Relaxed point defects in Sc3In2Cu5O10 (C2/m)

Each is one defect in a periodic cell, named by the atoms that it adds and removes. Nearby atoms may have rearranged, and its site needn't be the most stable one. Unless it was free, the lattice is the bulk crystal's, which may come from another functional.

In in place of one O atom (Cu20In9O39Sc12, charge -2, atomic moments summing to 0.7 μB), loosely relaxed in r2SCAN:
80
Lattice="-4.6931 -8.1349 5.7151 4.6931 -8.1349 -5.7151 11.2823 0 0.015" pbc="T T T"
O 12.252 -8.179 -4.72
In 5.932 -8.963 -3.279
Cu 3.336 -9.785 -3.009
Cu 6.66 -11.768 -2.944
Cu 12.253 -11.339 -2.889
Cu 12.216 -8.198 -2.884
Cu 3.938 -6.68 -2.946
Cu 12.138 -4.912 -2.897
Cu 9.497 -9.698 -2.8
Cu 9.701 -6.52 -2.76
Cu 6.398 -4.564 -2.791
Cu 7.231 -6.896 -2.695
O 3.472 -9.802 -1.167
O 6.582 -14.666 -1.105
O 9.443 -12.966 -1.064
O 6.727 -11.621 -1.116
O 0.914 -11.42 -1.09
O 0.917 -8.129 -1.063
O 3.781 -6.539 -1.107
O 12.187 -4.923 -1.091
O 9.392 -3.375 -1.148
O 12.087 -1.697 -1.143
O 6.504 -1.641 -1.083
O 9.379 -9.711 -0.973
O 6.838 -7.807 -1.021
O 6.591 -4.798 -0.979
O 3.75 -3.199 -0.999
O 1.025 -14.682 -0.898
O 3.713 -13.094 -0.908
O 9.438 -6.509 -0.935
In 5.662 -9.754 -0.456
Sc 2.812 -4.907 -0.179
Sc 2.821 -8.156 -0.106
Sc 11.266 -3.304 -0.075
In 8.427 -1.673 -0.143
In 8.453 -14.633 -0.028
Sc 5.648 -13.032 -0.043
Sc 11.289 -13.022 -0.006
Sc 2.811 -11.394 -0.032
Sc 8.465 -11.393 -0.007
In 0.009 -9.782 0.027
Sc 8.461 -4.89 0.019
Sc 5.612 -3.218 0.037
Sc 8.488 -8.123 0.145
In 0.021 -6.505 0.112
In 5.652 -6.477 0.106
In 2.762 -1.591 0.191
In 2.828 -14.659 0.544
O 10.355 -14.689 0.94
O 4.734 -11.348 0.882
O 7.466 -9.774 0.923
O 4.699 -8.241 0.886
O 10.28 -1.688 0.893
O 7.538 -12.975 1.016
O 1.924 -9.722 1.013
O 1.984 -6.536 0.973
O 4.621 -4.835 1.009
O 1.739 -3.598 0.957
O 7.513 -3.283 1.006
O 5.119 -14.625 1.123
O 1.684 -12.67 1.097
O 10.297 -11.432 1.069
O 10.288 -4.83 1.116
O 4.897 -1.61 1.093
O -0.927 -8.147 1.169
O 7.613 -6.452 1.181
Cu 4.799 -11.372 2.726
Cu 7.338 -9.838 2.748
Cu 4.7 -8.28 2.709
Cu 1.856 -9.799 2.82
Cu 1.985 -6.473 2.797
Cu 4.602 -4.805 2.834
Cu -0.909 -11.376 2.882
Cu -0.959 -8.028 3
Cu 7.774 -6.492 3.006
Cu -1.062 -4.975 2.955
O 4.701 -8.14 4.531
O -0.919 -8.049 4.823
Sc 6.53 -8.168 5.515
Sc 0.959 -8.118 5.696

In in place of one Cu atom (Cu19In9O40Sc12, charge +2), loosely relaxed in r2SCAN:
80
Lattice="-4.6931 -8.1349 5.7151 4.6931 -8.1349 -5.7151 11.2823 0 0.015" pbc="T T T"
Sc 10.327 -8.149 -5.68
O 6.552 -8.146 -4.665
O 12.224 -8.112 -4.688
Cu 12.228 -11.447 -2.874
Cu 9.39 -9.816 -2.852
Cu 6.659 -8.185 -2.851
Cu 12.28 -8.07 -2.878
In 3.151 -5.86 -2.868
Cu 6.58 -4.818 -2.879
Cu 6.565 -11.431 -2.814
Cu 3.756 -9.849 -2.848
Cu 9.416 -6.501 -2.842
Cu 12.089 -4.824 -2.829
O 0.979 -11.41 -1.063
O 1.005 -8.111 -1.078
O 6.618 -4.843 -1.058
O 0.889 -14.67 -1.033
O 6.497 -14.647 -1.033
O 3.78 -12.978 -1.023
O 9.424 -12.955 -1.043
O 6.612 -11.452 -0.995
O 3.724 -9.767 -1.024
O 9.376 -9.78 -1.022
O 6.636 -8.156 -1.035
O 3.701 -6.471 -1.015
O 9.38 -6.518 -1.021
O 1.012 -4.847 -1.03
O 3.765 -3.347 -1.035
O 9.455 -3.316 -1.027
O 0.902 -1.638 -1.031
O 6.543 -1.617 -1.03
In 8.44 -14.644 -0.154
Sc 11.315 -13.005 -0.107
In 2.822 -14.64 0.006
Sc 5.621 -13.031 0.01
Sc 2.832 -11.394 0.011
Sc 8.461 -11.378 0.001
In 5.65 -9.785 0.014
In 11.294 -9.774 -0.014
Sc 2.823 -8.173 0.035
Sc 8.476 -8.142 0.025
In 0.004 -6.504 0.004
In 5.68 -6.502 -0.024
Sc 8.478 -4.897 0.016
Sc 5.668 -3.253 -0.014
Sc -0.004 -3.249 0.022
In 8.474 -1.651 -0.012
In 2.826 -1.645 -0.008
Sc 0.018 -0.032 0.014
Sc 2.824 -4.866 0.237
O 10.345 -14.622 1.035
O 1.829 -12.981 1.018
O 1.908 -9.772 1.039
O 4.681 -8.116 1.019
O 7.579 -6.516 1.044
O 4.73 -4.852 1.037
O 7.51 -3.302 1.019
O 4.743 -1.661 1.037
O 4.742 -14.655 1.055
O 7.522 -13.013 1.065
O 10.337 -11.467 1.067
O 4.684 -11.443 1.054
O 7.576 -9.778 1.056
O 10.339 -8.16 1.053
O 1.913 -6.539 1.053
O 10.338 -4.848 1.051
O 1.846 -3.268 1.077
O 10.382 -1.633 1.058
Cu 4.751 -8.13 2.838
Cu 4.778 -11.495 2.87
Cu -0.899 -11.414 2.865
Cu 1.848 -9.757 2.863
Cu 7.508 -9.765 2.875
Cu -0.893 -8.139 2.859
Cu 1.816 -6.519 2.866
Cu 7.505 -6.512 2.869
Cu -0.931 -4.823 2.864
Cu 4.778 -4.805 2.853
O 4.775 -8.156 4.658
O -0.893 -8.143 4.678

In in place of one Cu atom (Cu19In9O40Sc12, charge +1, atomic moments summing to 0.9 μB), loosely relaxed in r2SCAN:
80
Lattice="-4.6931 -8.1349 5.7151 4.6931 -8.1349 -5.7151 11.2823 0 0.015" pbc="T T T"
Sc 10.335 -8.144 -5.672
O 6.556 -8.152 -4.679
O 12.224 -8.112 -4.675
Cu 12.25 -11.449 -2.866
Cu 9.388 -9.79 -2.85
Cu 6.659 -8.191 -2.864
Cu 12.306 -8.079 -2.855
In 3.012 -6.082 -2.852
Cu 6.587 -4.805 -2.869
Cu 6.587 -11.394 -2.843
Cu 3.758 -9.827 -2.844
Cu 9.409 -6.484 -2.846
Cu 12.048 -4.75 -2.839
O 0.924 -14.659 -1.052
O 0.982 -11.418 -1.056
O 6.51 -14.653 -1.033
O 3.783 -12.973 -1.025
O 9.424 -12.942 -1.042
O 6.614 -11.432 -1.026
O 3.714 -9.76 -1.02
O 9.376 -9.767 -1.024
O 1.006 -8.127 -1.048
O 6.638 -8.147 -1.047
O 3.73 -6.508 -0.959
O 9.376 -6.512 -1.026
O 0.968 -4.829 -1.005
O 6.618 -4.836 -1.047
O 3.77 -3.339 -1.024
O 9.45 -3.304 -1.026
O 0.902 -1.645 -1.037
O 6.546 -1.612 -1.024
In 8.458 -14.64 -0.142
Sc 11.308 -13.023 -0.065
In 2.828 -14.637 0.008
Sc 5.635 -13.02 -0.005
Sc 2.829 -11.395 0.012
Sc 8.463 -11.377 0.017
In 5.653 -9.782 -0.012
In 11.29 -9.784 0.003
Sc 8.475 -8.142 0.01
In -0.002 -6.498 0.007
In 5.664 -6.502 -0.013
Sc 8.474 -4.889 0.007
Sc 5.657 -3.25 -0.022
Sc -0.003 -3.249 0.027
In 2.831 -1.644 -0.026
In 8.476 -1.648 0.009
Sc 0.017 -0.011 -0.008
Sc 2.84 -8.154 0.067
Sc 2.834 -4.879 0.18
O 10.388 -14.647 0.984
O 1.842 -12.982 1.026
O 7.489 -12.98 1.025
O 4.691 -11.438 1.045
O 1.913 -9.779 1.046
O 4.709 -8.151 1.037
O 7.574 -6.514 1.032
O 4.726 -4.83 1.048
O 7.506 -3.3 1.027
O 4.745 -1.647 1.039
O 4.746 -14.643 1.051
O 10.334 -11.466 1.053
O 7.573 -9.768 1.051
O 10.329 -8.153 1.054
O 1.898 -6.527 1.06
O 10.317 -4.844 1.057
O 1.858 -3.269 1.056
O 10.389 -1.619 1.063
Cu 4.762 -8.189 2.843
Cu -0.93 -11.506 2.864
Cu 4.795 -11.463 2.866
Cu 1.856 -9.767 2.868
Cu 7.507 -9.791 2.872
Cu -0.894 -8.134 2.859
Cu 1.814 -6.525 2.869
Cu 7.557 -6.503 2.857
Cu -0.941 -4.82 2.866
Cu 4.752 -4.764 2.86
O 4.76 -8.173 4.655
O -0.879 -8.136 4.678

In in place of one Sc atom (Cu20In9O40Sc11, charge -2), loosely relaxed in r2SCAN:
80
Lattice="-4.6931 -8.1349 5.7151 4.6931 -8.1349 -5.7151 11.2823 0 0.015" pbc="T T T"
O 6.616 -8.143 -4.667
O 12.162 -8.142 -4.656
Cu 6.536 -11.483 -2.852
Cu 9.392 -9.74 -2.856
Cu 9.407 -6.527 -2.852
Cu 6.56 -4.775 -2.853
Cu 12.238 -11.524 -2.843
Cu 3.754 -9.94 -2.831
Cu 6.702 -8.144 -2.846
Cu 12.159 -8.134 -2.843
Cu 3.727 -6.357 -2.83
Cu 12.24 -4.759 -2.849
O 0.931 -14.558 -1.07
O 0.933 -1.713 -1.075
O 6.527 -14.636 -1.026
O 3.796 -12.939 -1.034
O 9.432 -12.939 -1.037
O 0.966 -11.413 -1.028
O 6.598 -11.437 -1.029
O 3.714 -9.769 -1.013
O 9.362 -9.746 -1.031
O 0.972 -8.14 -1.042
O 6.618 -8.137 -1.027
O 3.71 -6.507 -1.014
O 9.359 -6.525 -1.027
O 0.976 -4.858 -1.036
O 6.608 -4.836 -1.033
O 3.797 -3.343 -1.029
O 9.433 -3.34 -1.032
O 6.523 -1.639 -1.027
In 2.823 -14.619 -0.011
In 8.459 -14.621 0.024
Sc 5.641 -13.024 0.005
Sc 11.282 -12.999 0.01
Sc 2.821 -11.381 0.012
Sc 8.462 -11.381 -0.019
In -0.001 -9.772 0.004
In 5.644 -9.775 0.008
Sc 2.825 -8.141 -0.007
Sc 8.458 -8.136 0.014
In 5.642 -6.501 -0.002
In 11.286 -6.504 0.007
Sc 2.823 -4.896 0.022
Sc 8.464 -4.895 -0.004
Sc 0.004 -3.277 -0.005
Sc 5.644 -3.255 0.002
In 2.824 -1.658 -0.019
In 8.462 -1.654 0.019
O 4.761 -14.639 1.038
O 1.85 -12.935 1.041
O 7.489 -12.933 1.036
O 4.677 -11.441 1.041
O 10.308 -11.419 1.042
O 1.926 -9.752 1.038
O 7.574 -9.772 1.019
O 4.665 -8.139 1.032
O 1.923 -6.53 1.038
O 7.571 -6.508 1.02
O 10.318 -4.861 1.037
O 4.685 -4.841 1.034
O 1.852 -3.339 1.041
O 7.489 -3.336 1.043
O 4.758 -1.64 1.032
O 10.351 -14.563 1.079
O 10.311 -8.135 1.052
O 10.354 -1.718 1.077
Cu 7.557 -9.922 2.834
Cu 7.537 -6.334 2.838
Cu -0.956 -11.516 2.857
Cu 4.724 -11.498 2.862
Cu 1.88 -9.753 2.864
Cu -0.876 -8.137 2.854
Cu 4.58 -8.129 2.852
Cu 1.892 -6.531 2.863
Cu 4.747 -4.795 2.856
Cu -0.953 -4.744 2.853
O -0.876 -8.134 4.666
O 4.669 -8.134 4.672
Sc 0.951 -8.137 5.719
In 6.59 -8.138 5.725

In in place of one Sc atom (Cu20In9O40Sc11, charge -1, atomic moments summing to 0.8 μB), loosely relaxed in r2SCAN:
80
Lattice="-4.6931 -8.1349 5.7151 4.6931 -8.1349 -5.7151 11.2823 0 0.015" pbc="T T T"
O 6.593 -8.14 -4.681
O 12.169 -8.14 -4.657
Cu 6.556 -11.435 -2.853
Cu 9.397 -9.739 -2.855
Cu 6.641 -8.142 -2.859
Cu 9.398 -6.532 -2.852
Cu 6.576 -4.821 -2.856
Cu 12.228 -11.504 -2.845
Cu 3.745 -9.862 -2.848
Cu 12.179 -8.136 -2.842
Cu 3.735 -6.414 -2.839
Cu 12.226 -4.785 -2.849
O 0.927 -14.589 -1.057
O 0.929 -1.684 -1.063
O 6.533 -14.638 -1.024
O 9.431 -12.959 -1.032
O 3.794 -12.946 -1.034
O 0.965 -11.422 -1.032
O 6.601 -11.431 -1.029
O 3.715 -9.765 -1.025
O 9.364 -9.751 -1.03
O 0.972 -8.137 -1.039
O 6.614 -8.137 -1.038
O 3.713 -6.506 -1.02
O 9.362 -6.52 -1.027
O 0.97 -4.851 -1.035
O 6.609 -4.84 -1.033
O 3.794 -3.329 -1.03
O 9.427 -3.318 -1.029
O 6.532 -1.635 -1.026
In 2.829 -14.62 -0.014
In 8.458 -14.623 0.022
Sc 0.001 -13.002 -0.002
Sc 5.641 -13.019 0.006
Sc 2.82 -11.381 0.012
Sc 8.464 -11.384 -0.015
In -0.001 -9.774 0
In 5.641 -9.774 0.005
Sc 2.826 -8.139 -0.003
Sc 8.459 -8.138 0.011
In 5.642 -6.502 -0.002
In 11.284 -6.501 0.011
Sc 2.821 -4.892 0.02
Sc 8.465 -4.894 -0.004
Sc 5.642 -3.257 0.004
Sc 11.284 -3.274 0.008
In 2.829 -1.656 -0.016
In 8.457 -1.653 0.021
Sc 5.643 -0.003 0.006
O 4.752 -14.64 1.037
O 1.856 -12.957 1.037
O 7.491 -12.947 1.037
O 4.676 -11.434 1.041
O 10.313 -11.427 1.043
O 1.923 -9.756 1.038
O 7.57 -9.771 1.023
O 4.671 -8.139 1.041
O 1.922 -6.524 1.039
O 7.568 -6.511 1.028
O 10.319 -4.852 1.04
O 4.684 -4.847 1.036
O 1.854 -3.318 1.038
O 7.491 -3.329 1.043
O 4.751 -1.638 1.034
O 10.357 -14.591 1.068
O 10.311 -8.137 1.051
O 10.358 -1.688 1.06
Cu 7.554 -9.86 2.844
Cu -0.943 -11.49 2.857
Cu 4.706 -11.454 2.864
Cu 1.886 -9.747 2.864
Cu -0.895 -8.134 2.854
Cu 4.647 -8.132 2.861
Cu 1.889 -6.536 2.865
Cu 7.54 -6.419 2.85
Cu -0.941 -4.774 2.854
Cu 4.731 -4.848 2.859
O -0.883 -8.134 4.669
O 4.689 -8.136 4.684
In 6.587 -8.138 5.724
